Relaxed point defects in GaTe (C2/m)

Each is one defect in a periodic cell, named by the atoms that it adds and removes. Nearby atoms may have rearranged, and its site needn't be the most stable one. Unless it was free, the lattice is the bulk crystal's, which may come from another functional.

One Te vacancy (Ga30Te29), relaxed in HSE06+D3(BJ):
59
Lattice="-2.4056 0 9.9559 8.4691 -10.1176 0.1128 8.4691 10.1176 0.1128" pbc="T T T"
Te 2.453 -2.035 0.519
Te 2.453 2.035 0.519
Te 10.867 -3.978 0.629
Te 10.867 3.978 0.629
Te 11.096 0 0.664
Ga 9.229 -1.877 0.901
Ga 0.772 0 0.913
Ga 9.229 1.877 0.901
Ga 9.252 -6.056 1.034
Ga 9.252 6.056 1.034
Ga 3.422 -2.02 2.981
Te 5.159 0 2.985
Ga 3.422 2.02 2.981
Ga 11.798 -4.001 3.127
Ga 11.798 4.001 3.127
Te 5.047 -4.102 3.201
Ga 11.823 0 3.203
Te 5.047 4.102 3.201
Te 8.255 -2.033 3.402
Te 13.512 -2.012 3.432
Te -0.142 0 3.419
Te 8.255 2.033 3.402
Te 13.512 2.012 3.432
Te 8.347 -6.139 3.544
Te 8.347 6.139 3.544
Ga 1.404 -1.959 4.306
Ga 9.693 0 4.34
Ga 1.404 1.959 4.306
Ga 9.733 -4.043 4.36
Ga 9.733 4.043 4.36
Ga 4.986 0 5.624
Ga 4.8 -4.072 5.829
Ga 4.8 4.072 5.829
Ga 13.18 -2.03 6.036
Ga 13.18 2.03 6.036
Te 6.335 -2.063 6.69
Te 6.335 2.063 6.69
Te 6.208 -6.096 6.839
Te 6.208 6.096 6.839
Te 1.222 -1.89 6.919
Te 1.222 1.89 6.919
Te 9.42 -4.093 6.964
Ga 2.708 -4.032 7.044
Te 9.404 0 6.952
Te 14.592 0 6.985
Ga 2.708 4.032 7.044
Te 9.42 4.093 6.964
Ga 11.071 -2.045 7.204
Ga 11.071 2.045 7.204
Ga 3.184 0 7.269
Ga 5.118 -1.584 9.035
Ga 5.118 1.584 9.035
Ga 5.122 -5.977 9.286
Ga 5.122 5.977 9.286
Ga 13.522 0 9.441
Te 3.569 -3.784 9.523
Te 3.569 3.784 9.523
Te 11.864 -2.098 9.729
Te 11.864 2.098 9.729

Sb in place of one Te atom (Ga24SbTe23, charge +1, atomic moments summing to 1.2 μB), relaxed in r2SCAN+rVV10:
48
Lattice="-8.7972 6.1258 0.063 -2.7093 4.0839 10.1894 8.7972 10.2096 -0.063" pbc="T T T"
Te 2.621 6.12 0.481
Te -6.253 8.148 0.519
Te 2.624 10.2 0.483
Te 2.562 14.292 0.46
Ga 0.901 4.101 0.815
Ga 0.918 8.168 0.819
Ga 0.904 12.233 0.82
Ga -7.95 6.113 0.971
Ga 3.43 6.15 3.015
Ga 3.434 10.211 3.015
Ga 3.328 14.283 3.017
Ga -5.484 8.162 3.066
Te -0.167 4.179 3.287
Te -3.783 6.14 3.329
Te -0.16 8.192 3.288
Te -3.744 10.195 3.341
Te -0.183 12.209 3.285
Te 5.091 12.282 3.259
Te -3.644 14.315 3.328
Sb -0.206 16.364 3.33
Ga 1.313 6.181 4.222
Ga 1.312 10.205 4.208
Ga 1.175 14.307 4.197
Ga -7.629 8.222 4.294
Ga 4.842 12.238 5.889
Ga -3.998 6.097 5.957
Ga -3.99 10.198 5.967
Ga -3.952 14.291 5.958
Te 1.01 6.122 6.846
Te 1.022 10.179 6.837
Te -2.519 4.075 6.855
Te -2.566 8.14 6.888
Te -7.784 8.166 6.941
Te -2.524 12.222 6.891
Te 1.022 14.244 6.851
Te -2.497 16.319 6.882
Ga 2.72 12.224 7.099
Ga -6.122 6.105 7.197
Ga -6.103 10.208 7.187
Ga -6.075 14.272 7.153
Ga 5.224 14.283 9.285
Ga -3.582 16.311 9.349
Ga -3.61 8.174 9.382
Ga -3.583 12.247 9.371
Te 3.521 12.234 9.625
Te -5.297 6.126 9.712
Te -5.305 10.225 9.713
Te -5.293 14.287 9.69

Sb in place of one Te atom (Ga24SbTe23, atomic moments summing to 0.6 μB), relaxed in r2SCAN+rVV10:
48
Lattice="-8.7972 6.1258 0.063 -2.7093 4.0839 10.1894 8.7972 10.2096 -0.063" pbc="T T T"
Te 2.609 6.12 0.495
Te 2.615 10.2 0.5
Te 2.579 14.295 0.493
Te -6.228 8.151 0.55
Ga 0.895 4.084 0.809
Ga 0.906 8.17 0.819
Ga 0.906 12.25 0.817
Ga -7.965 6.118 0.951
Ga 3.415 6.147 3.03
Ga 3.428 10.219 3.032
Ga 3.325 14.292 3.049
Ga -5.49 8.156 3.099
Te -0.16 4.158 3.289
Te -3.77 6.142 3.331
Te -0.168 8.194 3.289
Te -0.163 12.23 3.292
Te 5.089 12.284 3.258
Te -3.659 14.312 3.332
Sb -0.265 16.361 3.313
Te -3.752 10.195 3.351
Ga 1.291 6.166 4.228
Ga 1.304 10.212 4.218
Ga 1.169 14.365 4.227
Ga -7.646 8.155 4.304
Ga 4.829 12.241 5.887
Ga -4 6.114 5.961
Ga -3.977 10.2 5.984
Ga -3.953 14.293 5.964
Te -2.512 4.07 6.838
Te 1.023 10.185 6.848
Te 1.016 6.114 6.853
Te -2.527 8.139 6.883
Te -7.792 8.165 6.943
Te -2.51 12.23 6.885
Te 1.006 14.25 6.876
Te -2.494 16.321 6.875
Ga -6.116 6.098 7.149
Ga 2.715 12.232 7.08
Ga -6.078 14.275 7.144
Ga -6.094 10.192 7.165
Ga 5.251 14.285 9.26
Ga -3.571 16.324 9.344
Ga -3.6 8.154 9.351
Ga -3.583 12.24 9.355
Te 3.529 12.244 9.605
Te -5.288 6.112 9.673
Te -5.287 10.212 9.7
Te -5.281 14.291 9.678

Sb in place of one Te atom (Ga48SbTe47, charge -1), relaxed in r2SCAN+rVV10:
96
Lattice="-8.7972 10.2096 0.063 -11.5065 -2.0419 10.2524 6.0879 10.2096 10.1263" pbc="T T T"
Ga -7.897 10.216 0.897
Ga -5.396 4.098 3.11
Ga -5.286 8.294 3.082
Te -3.702 2.044 3.328
Te -0.152 4.079 3.317
Te -3.704 6.108 3.317
Te -8.95 6.127 3.377
Te -8.937 10.211 3.371
Ga -7.416 8.161 4.245
Ga -7.416 12.255 4.249
Ga -7.504 4.084 4.292
Ga -3.943 10.215 5.8
Ga -3.989 6.138 5.935
Ga -3.997 14.279 5.942
Ga -4.001 2.039 5.954
Ga -12.803 8.172 6.008
Te -7.809 0.002 6.919
Te -7.803 4.087 6.923
Te -2.543 4.077 6.869
Te -11.346 6.131 6.945
Te 0.992 6.112 6.862
Te -7.759 8.175 6.893
Te -2.543 8.165 6.897
Te -11.342 10.203 6.944
Te 0.982 10.206 6.863
Te -7.768 12.231 6.895
Te -2.543 12.256 6.897
Ga -6.109 2.042 7.142
Ga -6.092 6.127 7.133
Ga 2.681 8.154 7.084
Ga -6.007 10.206 7.094
Ga -6.1 14.274 7.135
Ga -14.91 8.165 7.194
Ga -3.594 4.084 9.345
Ga -3.596 8.167 9.346
Ga -12.393 2.043 9.437
Ga -12.403 6.129 9.426
Ga -12.4 10.205 9.421
Ga -3.602 12.242 9.351
Ga -3.596 16.325 9.367
Te 3.497 8.169 9.62
Te 3.492 12.248 9.618
Te -5.298 2.045 9.683
Te -14.106 4.087 9.739
Te -5.297 6.121 9.684
Te -14.113 8.171 9.728
Te -5.291 10.203 9.678
Te -5.304 14.287 9.684
Te -0.126 10.217 10.7
Te -0.133 14.292 10.701
Te -8.931 4.093 10.764
Te -17.731 6.116 10.807
Te -8.935 8.168 10.76
Te -17.732 10.23 10.812
Te -8.923 12.256 10.754
Te -8.921 16.339 10.757
Ga -1.835 8.175 11.009
Ga -1.845 12.259 11.018
Ga -1.83 16.346 11.026
Ga -10.627 2.043 11.099
Ga -10.64 6.127 11.094
Ga -10.632 10.218 11.085
Ga -10.629 14.3 11.074
Ga 0.695 10.217 13.233
Ga -8.107 4.082 13.304
Ga -8.121 8.179 13.299
Ga -16.796 10.099 13.336
Ga -8.105 12.27 13.292
Ga -8.102 16.349 13.292
Te -6.423 6.14 13.517
Sb -15.017 8.175 13.467
Te -2.871 8.172 13.5
Te -6.418 10.217 13.516
Te -2.878 12.243 13.508
Te -6.401 14.304 13.514
Te -6.4 18.382 13.509
Te -11.681 6.124 13.576
Te -11.674 10.231 13.571
Te -15.216 12.274 13.576
Te -11.667 14.302 13.562
Ga -1.411 10.213 14.422
Ga -10.212 4.08 14.486
Ga -10.231 8.172 14.486
Ga -10.206 12.261 14.487
Ga -10.208 16.343 14.482
Ga -6.72 6.129 16.145
Ga -6.719 10.217 16.143
Ga -6.718 14.304 16.14
Te -5.263 8.175 17.063
Te -10.517 12.255 17.113
Te -5.264 12.261 17.069
Te -14.066 14.298 17.129
Te -10.526 16.34 17.104
Ga -8.825 10.203 17.335
Ga -8.824 14.296 17.33
Ga -6.293 8.165 19.562

One interstitial H atom (Ga24HTe24, charge +1), loosely relaxed in r2SCAN+rVV10:
49
Lattice="-8.7972 6.1258 0.063 -2.7093 4.0839 10.1894 8.7972 10.2096 -0.063" pbc="T T T"
Te 2.595 6.137 0.513
Te 2.587 10.21 0.509
Te 2.638 14.241 0.513
Te -6.143 8.233 0.581
Ga 0.877 4.12 0.845
Ga 0.881 8.175 0.837
Ga 0.866 12.235 0.848
Ga -7.568 6.141 1.158
Ga 3.411 6.153 3.05
Ga 3.396 10.215 3.045
Ga -5.351 8.24 3.147
Ga 3.443 14.285 3.077
Te -0.174 4.115 3.307
Te -3.691 6.15 3.313
Te -0.183 8.178 3.298
Te -3.657 10.256 3.338
Te 5.123 12.238 3.262
Te -0.17 12.266 3.312
Te -3.686 14.315 3.328
Te -0.119 16.356 3.321
Ga 1.292 6.147 4.233
Ga 1.278 10.194 4.228
Ga 1.315 14.255 4.248
Ga -7.486 8.227 4.307
Ga -4.025 6.167 5.932
Ga 4.777 12.194 5.876
Ga -3.985 10.229 5.966
Ga -4.001 14.273 5.957
Te -2.588 4.066 6.849
Te 0.979 6.107 6.862
Te -7.836 8.186 6.921
Te -2.537 8.153 6.872
Te 0.951 10.168 6.856
Te -2.527 12.244 6.899
Te 0.982 14.272 6.868
Te -2.534 16.306 6.878
Ga 2.645 12.184 7.043
Ga -6.155 6.14 7.1
Ga -6.106 10.205 7.145
Ga -6.119 14.269 7.142
Ga 4.876 14.286 9.022
Ga -3.57 8.184 9.338
Ga -3.579 16.301 9.341
Ga -3.592 12.246 9.361
Te 3.451 12.196 9.607
Te -5.342 6.179 9.662
Te -5.295 10.207 9.682
Te -5.303 14.289 9.68
H -2.689 4.112 10.171

One interstitial H atom (Ga24HTe24, charge -1), loosely relaxed in r2SCAN+rVV10:
49
Lattice="-8.7972 6.1258 0.063 -2.7093 4.0839 10.1894 8.7972 10.2096 -0.063" pbc="T T T"
Te 2.592 6.128 0.511
Te 2.6 10.224 0.468
Te 2.592 14.287 0.474
Te -6.21 8.161 0.572
Ga 0.893 4.09 0.835
Ga 0.88 12.256 0.754
Ga -7.922 6.125 0.94
Ga 0.892 8.182 0.87
Ga 3.436 10.267 2.993
Ga 3.428 14.273 2.999
Ga -5.409 8.181 3.117
Ga -5.388 12.256 3.113
Te -0.308 12.248 3.153
Te 5.194 12.271 3.226
Te -0.153 4.1 3.303
Te -3.708 6.135 3.328
Te -0.082 8.235 3.32
Te -3.691 10.2 3.316
Te -3.704 14.311 3.295
Te -0.105 16.281 3.332
Ga 1.281 6.158 4.209
Ga -7.536 8.129 4.27
Ga 1.422 10.581 4.303
Ga 1.41 13.927 4.297
H 2.101 12.248 4.903
Ga -3.986 10.197 5.946
Ga 4.885 12.26 5.873
Ga -3.99 14.3 5.926
Ga -3.993 6.092 5.959
Te -2.485 4.082 6.897
Te 1.007 6.107 6.851
Te -7.787 8.145 6.913
Te -2.54 8.138 6.875
Te 0.978 10.176 6.897
Te -2.538 12.237 6.863
Ga 2.68 12.235 6.879
Te 0.969 14.275 6.899
Te -2.504 16.304 6.858
Ga 2.689 8.158 7.047
Ga -6.114 6.076 7.136
Ga -6.102 10.186 7.128
Ga 5.22 14.257 9.31
Ga -3.608 16.361 9.303
Ga -3.584 8.153 9.353
Ga -3.56 12.251 9.359
Te 3.504 12.258 9.571
Te -5.281 14.293 9.647
Te -5.281 6.115 9.667
Te -5.28 10.213 9.663

One interstitial H atom (Ga24HTe24, atomic moments summing to 0.6 μB), loosely relaxed in r2SCAN+rVV10:
49
Lattice="-8.7972 6.1258 0.063 -2.7093 4.0839 10.1894 8.7972 10.2096 -0.063" pbc="T T T"
Te 2.579 6.134 0.504
Te 2.587 10.202 0.509
Te 2.722 14.207 0.516
Te -6.087 8.279 0.562
Ga 0.884 4.089 0.833
Ga 0.884 8.175 0.833
Ga 0.899 12.264 0.829
Ga -7.558 6.139 1.153
Ga 3.418 6.146 3.038
Ga 3.404 10.211 3.041
Ga -5.36 8.244 3.122
Ga 3.458 14.267 3.072
Te -0.178 4.109 3.292
Te -3.699 6.157 3.308
Te -0.171 8.17 3.298
Te -3.65 10.253 3.348
Te 5.139 12.21 3.273
Te -0.151 12.274 3.297
Te -3.684 14.308 3.332
Te -0.141 16.349 3.4
Ga 1.297 6.126 4.227
Ga 1.281 10.198 4.219
Ga -7.491 8.218 4.301
Ga 1.325 14.273 4.252
Ga -4.032 6.149 5.928
Ga 4.783 12.201 5.884
Ga -3.988 10.227 5.973
Ga -4.004 14.296 5.963
Te -2.566 4.071 6.778
Te 0.942 10.169 6.844
Te 0.977 6.113 6.857
Te -2.559 8.147 6.888
Te -7.85 8.211 6.913
Te -2.534 12.254 6.897
Te 0.993 14.266 6.872
Te -2.527 16.312 6.895
Ga -6.165 6.156 7.109
Ga -6.113 10.209 7.147
Ga 2.651 12.177 7.062
Ga -6.125 14.277 7.151
Ga 4.866 14.296 9.033
Ga -3.606 8.155 9.357
Ga -3.595 12.248 9.36
Ga -3.588 16.333 9.352
Te 3.395 12.154 9.619
Te -5.432 6.215 9.666
Te -5.294 10.216 9.679
Te -5.288 14.292 9.686
H -2.697 4.098 10.183

One interstitial Al atom (AlGa24Te24, charge +3), relaxed in r2SCAN+rVV10:
49
Lattice="-8.7972 6.1258 0.063 -2.7093 4.0839 10.1894 8.7972 10.2096 -0.063" pbc="T T T"
Te 2.682 6.198 0.473
Te -6.045 8.165 0.493
Te 2.587 10.201 0.486
Te 2.664 14.218 0.466
Ga 1.083 4.112 0.651
Ga -7.724 6.124 0.735
Ga 0.871 8.167 0.801
Ga 0.876 12.231 0.827
Al -1.714 2.08 2.221
Ga -5.313 8.239 3.042
Ga 3.27 10.051 3.02
Ga -5.328 12.244 3.038
Ga 3.29 14.496 2.981
Te -0.138 4.059 3.086
Te -0.103 16.426 3.132
Te -0.234 8.164 3.272
Te -3.632 10.244 3.299
Te -0.233 12.239 3.29
Te -3.676 14.323 3.345
Te -3.707 6.144 3.379
Te 4.784 12.272 3.424
Ga 1.404 6.36 4.282
Ga -7.414 8.224 4.25
Ga 1.197 10.184 4.271
Ga 1.253 14.12 4.292
Ga -3.972 10.234 5.928
Ga -3.923 6.115 6.035
Ga -3.996 14.285 5.979
Ga 4.811 12.22 6.097
Te 0.983 6.092 6.848
Te -2.487 8.171 6.801
Te -2.47 4.051 6.852
Te -7.83 8.176 6.877
Te 0.948 10.19 6.894
Te -2.524 12.244 6.883
Te 0.929 14.281 6.906
Te -2.515 16.292 6.924
Ga -6.178 6.103 6.996
Ga 2.681 8.166 7.092
Ga -6.08 10.191 7.122
Ga 2.634 12.212 7.154
Ga -3.45 8.279 9.27
Ga -3.606 12.241 9.334
Ga 5.323 14.175 9.257
Ga -3.619 16.298 9.378
Te -5.272 10.174 9.664
Te 3.52 12.269 9.665
Te -5.318 14.274 9.687
Te -5.047 6.129 9.792

One interstitial Al atom (AlGa48Te48, charge +1), relaxed in r2SCAN+rVV10:
97
Lattice="-8.7972 10.2096 0.063 -11.5065 -2.0419 10.2524 6.0879 10.2096 10.1263" pbc="T T T"
Ga -7.923 10.212 0.913
Ga -5.386 4.093 3.1
Ga -5.4 8.176 3.106
Te -3.683 2.047 3.296
Te -0.214 4.068 3.33
Te -3.691 6.138 3.292
Te -8.965 6.129 3.39
Te -8.989 10.207 3.38
Ga -7.497 4.087 4.293
Ga -7.512 8.176 4.294
Ga -7.557 12.245 4.327
Ga -3.981 2.044 5.917
Ga -3.987 6.152 5.914
Ga -12.791 8.159 6.014
Ga -4.019 10.225 5.955
Ga -4.034 14.3 6.074
Te -2.527 4.098 6.826
Te -2.529 8.192 6.843
Te -7.806 -0.008 6.913
Te -7.805 4.082 6.927
Te 0.926 6.122 6.927
Te -7.819 8.168 6.921
Te -11.323 10.205 6.905
Te 0.975 10.211 6.881
Te -2.556 12.25 6.903
Te -11.336 6.122 6.955
Te -7.826 12.247 6.952
Ga -6.114 2.032 7.061
Ga -6.118 6.131 7.063
Ga 2.636 8.148 7.157
Ga -14.889 8.17 7.221
Ga -6.121 10.203 7.159
Ga -6.16 14.297 7.223
Ga -3.564 4.088 9.288
Ga -3.547 8.215 9.328
Ga -12.386 2.043 9.439
Ga -12.379 6.11 9.436
Ga -12.338 10.158 9.389
Ga -3.598 12.252 9.388
Ga -3.607 16.338 9.404
Te -5.264 2.002 9.602
Te -5.264 6.162 9.601
Te 3.499 12.258 9.644
Te 3.484 8.171 9.677
Te -5.296 10.205 9.693
Te -5.306 14.294 9.742
Te -14.092 4.081 9.751
Te -14.077 8.166 9.759
Te -0.108 10.218 10.702
Te -0.127 14.301 10.698
Te -8.891 4.083 10.819
Te -17.725 6.133 10.827
Te -8.912 8.161 10.777
Te -17.728 10.216 10.827
Te -8.915 12.25 10.768
Te -8.912 16.339 10.766
Ga -1.81 8.184 11.019
Ga -1.818 12.258 11.032
Ga -1.827 16.342 11.044
Ga -10.627 2.047 11.113
Ga -10.62 6.122 11.112
Ga -10.615 10.206 11.093
Ga -10.606 14.301 11.065
Al -5.231 4.081 11.89
Ga 0.707 10.221 13.232
Ga -8.161 8.242 13.317
Ga -8.071 12.254 13.294
Ga -8.068 16.352 13.289
Ga -8.225 4.094 13.402
Ga -16.969 10.16 13.368
Te -2.872 8.161 13.487
Te -6.384 10.201 13.529
Te -2.87 12.255 13.507
Te -6.394 14.299 13.527
Te -6.386 18.389 13.515
Te -11.716 6.137 13.58
Te -6.497 6.15 13.616
Te -15.214 8.184 13.58
Te -11.7 10.222 13.559
Te -11.546 14.287 13.611
Te -15.295 12.243 13.68
Ga -1.409 10.21 14.411
Ga -10.263 8.168 14.512
Ga -10.155 12.167 14.525
Ga -10.15 16.412 14.521
Ga -10.338 4.08 14.559
Ga -6.711 10.206 16.163
Ga -6.705 14.291 16.158
Ga -6.744 6.125 16.263
Te -5.257 8.167 17.1
Te -10.514 12.239 17.133
Te -5.253 12.246 17.086
Te -10.508 16.342 17.129
Te -14.055 14.295 17.173
Ga -8.816 14.286 17.342
Ga -8.815 10.194 17.363
Ga -6.315 8.166 19.579

One interstitial Al atom (AlGa48Te48, charge +2, atomic moments summing to 0.5 μB), relaxed in r2SCAN+rVV10:
97
Lattice="-8.7972 10.2096 0.063 -11.5065 -2.0419 10.2524 6.0879 10.2096 10.1263" pbc="T T T"
Ga -7.89 10.201 0.916
Ga -5.396 4.095 3.107
Ga -5.393 8.171 3.108
Te -3.691 2.052 3.326
Te -0.198 4.074 3.319
Te -3.695 6.13 3.324
Te -8.955 6.117 3.371
Te -8.955 10.209 3.378
Ga -7.498 4.073 4.306
Ga -7.5 8.159 4.302
Ga -7.509 12.254 4.301
Ga -4.009 10.218 5.948
Ga -4.058 14.26 5.918
Ga -3.995 2.036 5.953
Ga -4.006 6.132 5.951
Ga -12.737 8.17 6.002
Te -7.808 0.01 6.943
Te -7.811 4.081 6.933
Te -2.55 4.083 6.876
Te -11.314 6.117 6.94
Te 0.879 6.074 6.878
Te -7.812 8.162 6.929
Te -2.551 8.174 6.882
Te -11.306 10.217 6.935
Te 0.878 10.252 6.889
Te -7.815 12.24 6.927
Te -2.561 12.276 6.871
Ga -6.112 6.121 7.146
Ga -6.111 10.197 7.147
Ga -6.096 2.057 7.154
Ga -14.851 8.247 7.191
Ga 2.454 8.157 7.207
Ga -6.145 14.294 7.152
Ga -3.616 4.092 9.337
Ga -3.621 8.163 9.345
Ga -12.395 2.04 9.429
Ga -12.381 6.123 9.416
Ga -12.37 10.21 9.408
Ga -3.591 12.243 9.359
Ga -3.626 16.352 9.439
Te 3.484 12.253 9.624
Te -5.281 2.038 9.691
Te -14.101 4.089 9.732
Te -5.306 6.125 9.696
Te -14.083 8.172 9.73
Te 3.439 8.169 9.67
Te -5.3 10.211 9.689
Te -5.305 14.288 9.676
Te -0.113 10.213 10.704
Te -0.119 14.291 10.691
Te -8.857 16.335 10.712
Te -8.926 4.077 10.778
Te -17.706 6.125 10.811
Te -8.91 8.16 10.775
Te -17.729 10.21 10.814
Te -8.9 12.249 10.756
Ga -1.795 8.151 10.946
Ga -1.826 12.259 11.022
Ga -10.588 14.314 11
Ga -1.795 16.34 11.035
Ga -10.639 2.039 11.099
Ga -10.629 6.126 11.093
Ga -10.614 10.209 11.078
Ga 0.728 10.207 13.228
Ga -7.87 16.345 13.173
Ga -8.158 4.006 13.317
Ga -8.159 8.252 13.317
Ga -8.078 12.281 13.28
Ga -16.915 10.193 13.351
Te -2.779 8.12 13.525
Te -6.392 10.215 13.508
Te -2.857 12.226 13.509
Te -6.296 14.249 13.491
Te -6.295 18.428 13.502
Te -11.697 6.132 13.568
Te -6.491 6.13 13.583
Te -15.2 8.168 13.573
Te -11.681 10.233 13.559
Te -15.203 12.24 13.563
Te -11.573 14.336 13.583
Ga -9.922 16.335 14.421
Ga -10.272 4.079 14.504
Ga -10.268 8.171 14.514
Ga -1.36 10.239 14.46
Ga -10.169 12.205 14.516
Al -12.858 16.32 15.355
Ga -6.753 10.254 16.118
Ga -6.655 14.288 16.119
Ga -7.002 6.131 16.211
Te -5.349 8.124 17.05
Te -10.531 12.243 17.125
Te -5.24 12.227 17.075
Te -14.148 14.339 17.11
Te -10.43 16.33 17.05
Ga -8.764 14.206 17.316
Ga -8.845 10.178 17.352
Ga -6.335 8.147 19.63

One interstitial Zn atom (Ga24Te24Zn, charge +2), relaxed in r2SCAN+rVV10:
49
Lattice="-8.7972 6.1258 0.063 -2.7093 4.0839 10.1894 8.7972 10.2096 -0.063" pbc="T T T"
Te 2.676 6.194 0.47
Te -6.052 8.155 0.5
Te 2.583 10.209 0.502
Te 2.652 14.226 0.474
Ga 1.071 4.102 0.68
Ga -7.751 6.124 0.772
Ga 0.876 8.168 0.803
Ga 0.872 12.24 0.841
Zn -1.752 2.1 2.184
Ga -5.296 8.217 3.046
Ga 3.274 10.083 3.04
Ga 3.293 14.466 3.003
Te -0.086 4.053 3.122
Ga -5.354 12.261 3.054
Te -0.1 16.426 3.158
Te -0.24 8.162 3.266
Te -3.641 10.255 3.293
Te -0.226 12.256 3.305
Te -3.686 14.332 3.347
Te -3.683 6.119 3.354
Te 4.787 12.272 3.413
Ga 1.327 6.25 4.228
Ga -7.398 8.193 4.248
Ga 1.189 10.18 4.266
Ga 1.222 14.209 4.266
Ga -3.966 10.23 5.924
Ga -3.922 6.115 6.004
Ga -3.995 14.296 5.981
Ga 4.805 12.231 6.068
Te -2.468 4.051 6.846
Te 0.99 6.087 6.835
Te -2.479 8.17 6.799
Te -7.797 8.162 6.877
Te 0.958 10.191 6.895
Te -2.523 12.249 6.878
Te 0.956 14.29 6.899
Te -2.518 16.305 6.925
Ga -6.129 6.101 7.062
Ga -6.074 10.189 7.12
Ga 2.646 12.222 7.156
Ga -6.118 14.28 7.152
Ga -3.453 8.239 9.275
Ga -3.598 12.24 9.335
Ga 5.317 14.211 9.255
Ga -3.617 16.308 9.384
Te -5.079 6.133 9.732
Te -5.258 10.17 9.659
Te 3.528 12.279 9.671
Te -5.313 14.273 9.687

One interstitial Zn atom (Ga48Te48Zn), relaxed in r2SCAN+rVV10:
97
Lattice="-8.7972 10.2096 0.063 -11.5065 -2.0419 10.2524 6.0879 10.2096 10.1263" pbc="T T T"
Ga -7.902 10.215 0.895
Ga -5.381 4.097 3.101
Ga -5.388 8.181 3.102
Te -3.683 2.048 3.291
Te -0.183 4.076 3.325
Te -3.685 6.14 3.285
Te -8.948 6.131 3.377
Te -8.98 10.209 3.355
Ga -7.488 4.09 4.299
Ga -7.504 8.19 4.284
Ga -7.533 12.239 4.313
Ga -3.981 2.056 5.922
Ga -3.983 6.154 5.915
Ga -4.004 10.225 5.946
Ga -12.791 8.178 6.019
Ga -4.027 14.288 6.013
Te -2.517 8.196 6.839
Te -7.81 -0.01 6.909
Te -7.79 4.093 6.923
Te -2.544 4.106 6.858
Te -11.344 6.127 6.945
Te 0.947 6.121 6.908
Te -7.818 8.185 6.906
Te -11.312 10.216 6.907
Te 0.987 10.216 6.883
Te -7.818 12.248 6.942
Te -2.55 12.254 6.898
Ga -6.104 2.022 7.079
Ga -6.102 6.156 7.08
Ga 2.657 8.149 7.125
Ga -6.11 10.212 7.142
Ga -14.887 8.176 7.23
Ga -6.137 14.296 7.193
Ga -3.563 8.197 9.317
Ga -12.375 2.038 9.434
Ga -3.61 4.093 9.367
Ga -12.376 6.114 9.435
Ga -12.352 10.185 9.388
Ga -3.589 12.25 9.382
Ga -3.589 16.33 9.381
Te -5.293 2.003 9.617
Te -5.292 6.169 9.616
Te 3.517 12.246 9.627
Te 3.508 8.164 9.652
Te -5.293 10.211 9.679
Te -5.295 14.292 9.723
Te -14.083 4.076 9.765
Te -14.07 8.168 9.763
Te -0.111 10.213 10.697
Te -0.115 14.298 10.696
Te -8.895 4.085 10.801
Te -17.706 6.132 10.819
Te -8.912 8.171 10.78
Te -17.713 10.216 10.826
Te -8.918 12.249 10.775
Te -8.917 16.33 10.772
Ga -1.819 8.173 11.009
Ga -1.812 12.257 11.03
Ga -1.812 16.343 11.025
Ga -10.615 2.049 11.103
Ga -10.61 6.124 11.1
Ga -10.624 10.209 11.095
Ga -10.627 14.295 11.114
Zn -5.133 4.078 11.866
Ga 0.711 10.217 13.228
Ga -8.136 8.209 13.329
Ga -8.05 12.227 13.297
Ga -8.057 16.355 13.29
Ga -8.154 4.086 13.367
Ga -16.937 10.19 13.373
Te -2.855 8.142 13.49
Te -6.355 10.182 13.518
Te -2.855 12.248 13.511
Te -6.383 14.293 13.523
Te -6.373 18.393 13.52
Te -11.689 6.129 13.573
Te -6.447 6.148 13.57
Te -15.202 8.184 13.573
Te -11.683 10.236 13.575
Te -15.237 12.237 13.63
Te -11.517 14.278 13.665
Ga -1.401 10.194 14.413
Ga -10.27 4.081 14.537
Ga -10.248 8.176 14.507
Ga -10.118 12.18 14.546
Ga -10.122 16.39 14.536
Ga -6.693 10.201 16.145
Ga -6.713 14.293 16.149
Ga -6.736 6.131 16.204
Te -5.244 8.163 17.086
Te -5.25 12.256 17.073
Te -14.057 14.291 17.149
Te -10.494 16.344 17.142
Te -10.499 12.227 17.153
Ga -8.796 10.192 17.346
Ga -8.813 14.282 17.355
Ga -6.294 8.159 19.562
